Relaxed surfaces of Mn2PbFeRh4 (Pmmn)

Miller indices refer to the conventional cell with roughly a = 4.4 Å, b = 6.2 Å, c = 8.7 Å. A slab's termination, or an adsorbate's site, needn't be the most stable one. Unless it was free, the lattice is the bulk crystal's, which may come from another functional.

A (001) slab (4 Fe, 8 Mn, 4 Pb and 16 Rh atoms, net moment 56 μB), relaxed in r2SCAN:
32
Lattice="4.3683 0 0 0 6.2087 0 0 0 29.808" pbc="T T F"
Pb 1.092 4.657 6.969
Mn 1.092 1.552 7.3
Rh 3.276 0.058 7.469
Rh 3.276 3.046 7.469
Rh 1.092 0.014 9.478
Fe 3.276 1.552 9.476
Rh 1.092 3.09 9.478
Mn 3.276 4.657 9.453
Mn 1.092 1.552 11.549
Rh 3.276 3.156 11.547
Fe 1.092 4.657 11.534
Rh 3.276 6.157 11.547
Rh 1.092 3.17 13.685
Rh 1.092 6.143 13.685
Pb 3.276 1.552 13.8
Mn 3.276 4.657 13.757
Pb 1.092 4.657 16.008
Rh 3.276 0.066 16.123
Mn 1.092 1.552 16.051
Rh 3.276 3.038 16.123
Rh 1.092 0.051 18.261
Fe 3.276 1.552 18.274
Rh 1.092 3.053 18.261
Mn 3.276 4.657 18.259
Rh 3.276 3.119 20.33
Fe 1.092 4.657 20.332
Rh 3.276 6.194 20.33
Mn 1.092 1.552 20.355
Rh 1.092 3.162 22.339
Rh 1.092 6.151 22.339
Mn 3.276 4.657 22.508
Pb 3.276 1.552 22.839
